Relaxed surfaces of Mn3Co2Si (Fd-3m)

Miller indices refer to the conventional cell with roughly a = 10.8 Å. A slab's termination, or an adsorbate's site, needn't be the most stable one. Unless it was free, the lattice is the bulk crystal's, which may come from another functional.

A (111) slab (32 Co, 48 Mn and 16 Si atoms, net moment 6.6 μB), relaxed in r2SCAN:
96
Lattice="7.4433 0 0 0.1606 12.9835 0 0 0 26.5429" pbc="T T F"
Si 7.529 10.842 7.171
Mn 3.762 1.804 7.642
Mn 2.346 12.046 7.647
Mn 5.351 12.136 7.618
Mn 1.615 5.586 7.658
Mn 5.973 5.584 7.651
Mn 0.142 8.283 7.657
Co 2.504 3.623 8.906
Co 4.921 3.662 8.86
Co 3.764 5.779 8.908
Co 1.354 10.099 8.907
Co 6.251 10.083 8.886
Co 7.573 12.337 8.883
Mn 5.992 1.386 9.119
Mn 7.46 3.832 9.102
Mn 2.362 7.81 9.122
Mn 3.815 10.351 9.137
Mn 1.348 1.388 9.167
Mn 5.151 7.883 9.179
Co 3.656 0.055 9.315
Co 7.452 6.519 9.316
Si 7.521 8.682 10.245
Si 1.969 11.911 10.242
Si 5.703 11.923 10.217
Si 3.725 2.195 10.276
Si 1.89 5.426 10.255
Si 5.612 5.42 10.276
Co 3.744 4.346 10.997
Co 7.559 10.83 10.957
Mn 7.44 0.509 11.313
Mn 1.466 3.015 11.32
Mn 6.074 2.987 11.298
Mn 3.788 6.982 11.333
Mn 2.433 9.467 11.282
Mn 5.259 9.495 11.325
Co 2.46 0.733 11.491
Co 4.965 0.75 11.493
Co 7.469 5.044 11.502
Co 1.312 7.246 11.503
Co 6.264 7.234 11.501
Co 3.835 11.537 11.492
Mn 6.144 11.658 12.85
Mn 3.703 2.673 12.882
Mn 2.346 5.166 12.878
Mn 5.184 5.203 12.884
Mn 7.501 9.172 12.867
Mn 1.533 11.689 12.866
Si 3.724 0.001 13.267
Si 7.521 6.491 13.276
Mn 1.456 1.326 13.665
Mn 6.061 1.289 13.659
Mn 0.099 3.818 13.661
Mn 2.429 7.786 13.677
Mn 5.262 7.817 13.693
Mn 3.905 10.304 13.676
Co 3.776 1.448 15.04
Co 2.651 12.23 15.04
Co 5.142 12.241 15.042
Co 6.28 5.742 15.05
Co 1.342 5.758 15.052
Co 0.128 7.938 15.051
Mn 2.336 3.477 15.223
Mn 5.171 3.505 15.245
Mn 3.805 5.983 15.23
Mn 6.147 9.98 15.218
Mn 0.175 12.493 15.21
Mn 1.53 10.008 15.261
Co 0.058 2.146 15.546
Co 3.847 8.645 15.586
Si 1.912 1.065 16.288
Si 5.634 1.072 16.267
Si 0.077 4.297 16.267
Si 1.993 7.564 16.301
Si 5.703 7.552 16.326
Si 3.885 10.794 16.298
Co 0.146 6.437 17.228
Co 3.954 12.956 17.227
Mn 3.785 2.66 17.441
Mn 2.454 5.104 17.376
Mn 5.253 5.106 17.424
Mn 0.148 9.124 17.406
Mn 6.255 11.592 17.364
Mn 1.6 11.665 17.421
Co 0.038 0.713 17.635
Co 1.298 2.869 17.637
Co 2.608 9.376 17.636
Co 6.324 2.83 17.683
Co 3.833 7.138 17.66
Co 5.155 9.392 17.657
Mn 2.187 0.906 18.885
Mn 5.272 0.908 18.892
Mn 7.483 4.687 18.901
Mn 6.055 7.34 18.925
Mn 1.617 7.429 18.896
Mn 3.82 11.192 18.886
Si 3.877 8.633 19.372

A (111) slab (16 Co, 24 Mn and 8 Si atoms, net moment 3.5 μB), relaxed in r2SCAN with the first 20 atoms held:
48
Lattice="7.4433 0 0 3.6413 6.4917 0 0 0 26.1375" pbc="T T F"
Co 5.512 5.408 10.999
Mn 7.006 0.242 11.319
Mn 4.159 0.256 11.3
Mn 5.539 2.746 11.319
Co 3.066 2.49 11.501
Co 7.989 2.5 11.494
Co 9.214 4.701 11.501
Mn 1.81 0.57 12.866
Mn 6.925 4.546 12.866
Mn 4.079 4.568 12.859
Si 1.821 3.246 13.271
Mn 4.159 1.946 13.677
Mn 7.006 1.923 13.684
Mn 9.274 5.921 13.677
Co 1.87 1.79 15.042
Co 3.095 3.992 15.048
Co 8.019 4.001 15.042
Mn 5.545 3.746 15.223
Mn 4.079 6.25 15.223
Mn 6.925 6.235 15.243
Si 5.46 5.378 7.184
Mn 3.285 4.103 7.637
Mn 1.892 1.448 7.659
Mn 7.73 4.188 7.659
Co 5.513 3.897 8.905
Co 4.195 6.148 8.905
Co 6.733 6.123 8.918
Mn 4.092 1.894 9.144
Mn 9.196 5.888 9.144
Mn 6.889 1.855 9.186
Co 9.201 3.209 9.331
Si 3.645 4.315 10.236
Si 1.821 1.056 10.25
Si 7.354 4.318 10.25
Co 5.6 1.1 15.56
Si 3.73 2.17 16.274
Si 7.452 2.185 16.303
Si 9.259 5.437 16.274
Co 1.894 3.289 17.229
Mn 1.887 0.594 17.44
Mn 4.197 4.638 17.393
Mn 6.984 4.601 17.44
Co 6.845 0.372 17.648
Co 5.574 2.542 17.648
Co 4.427 0.413 17.698
Mn 3.368 2.339 18.899
Mn 7.73 2.348 18.892
Mn 9.229 5.039 18.899

A (100) slab (16 Co, 24 Mn and 8 Si atoms, net moment 5.2 μB), relaxed in r2SCAN with the first 19 atoms held:
48
Lattice="7.4433 0 0 0 7.5231 0 0 0 24.2909" pbc="T T F"
Co 1.87 2.48 10.076
Co 1.87 5.043 10.076
Si 0 3.762 10.509
Si 3.722 3.762 10.509
Co 5.573 2.48 10.942
Co 5.573 5.043 10.942
Mn 5.633 0 11.209
Mn 0.438 1.451 11.837
Mn 0.438 6.073 11.837
Mn 3.284 1.458 11.86
Mn 3.284 6.065 11.86
Mn 1.898 3.762 12.431
Co 4.348 3.762 12.733
Co 6.868 3.762 12.744
Si 5.623 1.881 13.154
Si 5.623 5.642 13.154
Co 4.378 0 13.564
Co 6.897 0 13.576
Mn 1.904 0 13.878
Mn 5.506 0 7.443
Co 0.535 0 7.461
Co 3.062 0 7.506
Si 1.855 1.862 7.855
Si 1.855 5.661 7.855
Co 0.555 3.762 8.245
Co 3.059 3.762 8.279
Mn 5.555 3.762 8.635
Mn 4.142 1.475 9.15
Mn 7.069 1.502 9.184
Mn 4.142 6.048 9.15
Mn 7.069 6.021 9.184
Mn 1.828 0 9.827
Mn 0.522 2.293 14.396
Mn 0.522 5.23 14.396
Mn 3.359 2.298 14.454
Mn 3.359 5.225 14.454
Mn 5.604 3.762 15.1
Co 5.672 1.261 15.373
Co 5.672 6.262 15.373
Si 3.777 0 15.819
Si 0.078 0 15.853
Co 1.932 1.275 16.212
Co 1.932 6.248 16.212
Mn 2.083 3.762 16.321
Mn 7.161 2.321 16.989
Mn 7.161 5.202 16.989
Mn 4.205 2.304 17.064
Mn 4.205 5.22 17.064

A (110) slab (24 Co, 36 Mn and 12 Si atoms, net moment 4.3 μB), relaxed in r2SCAN with the first 24 atoms held:
72
Lattice="7.5231 0 0 0 10.583 0 0 0 24.2325" pbc="T T F"
Mn 1.881 1.889 10.941
Co 4.361 2.156 10.885
Co 6.923 2.156 10.885
Mn 5.642 4.512 10.893
Mn 1.881 5.958 10.909
Co 0.6 8.314 10.917
Co 3.162 8.314 10.917
Mn 5.642 8.581 10.861
Si 0 10.527 10.901
Si 3.762 10.527 10.901
Co 5.642 0.335 12.152
Co 1.881 10.086 12.169
Mn 0.43 3.896 12.344
Mn 3.331 3.896 12.344
Mn 4.184 6.508 12.304
Mn 7.1 6.508 12.304
Si 5.642 2.561 12.762
Si 1.881 7.853 12.762
Mn 0.43 1.226 13.179
Mn 3.331 1.226 13.179
Mn 4.184 9.197 13.22
Mn 7.1 9.197 13.22
Co 5.642 4.787 13.371
Co 1.881 5.619 13.355
Mn 5.642 0.701 7.176
Co 4.36 3.043 7.186
Co 6.925 3.043 7.186
Mn 1.881 3.369 7.238
Si 3.765 5.26 7.21
Si 7.52 5.26 7.21
Co 0.627 7.513 7.183
Co 3.134 7.513 7.183
Mn 1.881 9.81 7.197
Mn 5.642 7.216 7.311
Co 5.642 4.855 8.39
Co 1.881 5.692 8.38
Mn 0.405 1.274 8.599
Mn 3.357 1.274 8.599
Mn 4.184 9.211 8.647
Mn 7.1 9.211 8.647
Si 5.642 2.647 9.053
Si 1.881 7.895 9.065
Mn 0.403 3.952 9.498
Mn 3.359 3.952 9.498
Mn 4.165 6.575 9.462
Mn 7.119 6.575 9.462
Co 5.642 0.372 9.6
Co 1.881 10.149 9.642
Mn 5.642 0.63 14.643
Mn 1.881 3.225 14.552
Si 3.773 5.197 14.587
Si 7.512 5.197 14.587
Co 0.606 7.398 14.607
Co 3.156 7.398 14.607
Mn 1.881 9.754 14.632
Co 4.368 2.975 14.651
Co 6.916 2.975 14.651
Mn 5.642 7.131 14.699
Mn 0.422 1.149 15.917
Mn 3.339 1.149 15.917
Co 1.881 5.575 15.913
Co 5.642 4.779 15.95
Mn 4.179 9.196 16.028
Mn 7.106 9.196 16.028
Si 5.642 2.559 16.545
Si 1.881 7.837 16.491
Mn 0.393 3.845 16.812
Mn 3.368 3.845 16.812
Mn 4.08 6.483 16.861
Mn 7.205 6.483 16.861
Co 1.881 9.968 17.024
Co 5.642 0.348 17.088

A (311) slab (32 Co, 48 Mn and 16 Si atoms, net moment 4.2 μB), relaxed in r2SCAN with the first 33 atoms held:
96
Lattice="7.4433 0 0 3.6413 12.4635 0 0 0 26.9111" pbc="T T F"
Mn 7.801 11.717 11.685
Mn 10.647 11.714 11.709
Co 9.214 7.714 11.779
Si 1.821 2.826 11.93
Si 3.641 9.058 11.93
Si 7.363 9.058 11.93
Co 5.512 10.402 12.082
Mn 4.079 6.401 12.152
Mn 6.925 6.398 12.176
Mn 1.81 0.297 12.894
Mn 4.159 1.894 12.923
Mn 7.006 1.877 12.94
Co 9.214 10.034 12.867
Co 3.095 4.35 13.11
Co 8.019 4.355 13.1
Mn 5.545 4.222 13.384
Si 1.821 6.232 13.527
Mn 5.539 8.242 13.671
Co 7.989 8.114 13.944
Co 3.066 8.109 13.954
Mn 4.079 10.586 14.114
Mn 6.925 10.57 14.132
Co 1.87 2.43 14.188
Mn 9.274 12.166 14.161
Mn 4.159 6.065 14.879
Mn 7.006 6.062 14.902
Co 5.573 2.062 14.973
Si 3.722 3.406 15.124
Si 7.443 3.406 15.124
Si 9.264 9.638 15.124
Mn 0.438 0.749 15.346
Co 1.87 4.75 15.276
Mn 3.284 0.747 15.37
Si 5.505 5.173 7.27
Mn 9.151 6.975 7.474
Co 4.151 6.988 7.578
Co 6.734 6.989 7.64
Co 5.527 1.302 7.821
Mn 7.761 9.384 7.774
Mn 3.014 9.303 7.856
Mn 5.48 10.997 7.897
Co 1.73 0.896 8.534
Mn 3.25 4.867 8.463
Mn 7.772 4.916 8.528
Si 7.384 2.297 8.73
Si 5.457 8.479 8.702
Si 3.665 2.236 8.788
Co 5.506 3.577 8.782
Mn 7.72 12.088 8.933
Mn 10.587 12.068 9.051
Co 1.783 3.222 9.662
Mn 5.455 5.963 9.75
Mn 3.224 7.509 9.787
Mn 7.778 7.562 9.758
Co 4.216 10.01 9.881
Co 6.745 10.016 9.909
Mn 9.182 9.884 10.227
Si 5.462 11.906 10.352
Mn 5.545 1.428 10.453
Co 0.553 1.312 10.754
Co 3.057 1.289 10.773
Mn 6.933 3.735 10.931
Mn 4.114 3.791 10.909
Mn 1.841 5.345 10.953
Co 5.509 8.097 10.996
Co 5.58 4.373 16.056
Mn 9.241 7.111 16.08
Mn 4.157 8.713 16.115
Mn 6.979 8.669 16.127
Co 10.525 11.142 16.316
Co 8.01 11.161 16.306
Mn 5.528 11.022 16.609
Si 5.611 0.557 16.7
Mn 1.908 2.589 16.832
Co 4.34 2.459 17.144
Co 6.868 2.457 17.174
Mn 3.328 4.945 17.302
Mn 7.855 4.959 17.262
Mn 5.628 6.521 17.328
Co 9.27 9.246 17.389
Mn 0.486 0.388 18.006
Mn 3.344 0.385 18.125
Si 5.628 3.994 18.337
Co 5.542 8.785 18.251
Si 7.388 10.218 18.31
Mn 3.315 7.581 18.432
Si 3.683 10.136 18.356
Mn 7.835 7.602 18.54
Co 9.342 11.563 18.525
Mn 5.604 1.475 19.146
Mn 8.096 3.172 19.181
Co 5.527 11.139 19.233
Mn 3.342 3.112 19.278
Co 4.489 5.651 19.344
Mn 1.966 5.539 19.541
Co 6.913 5.531 19.473
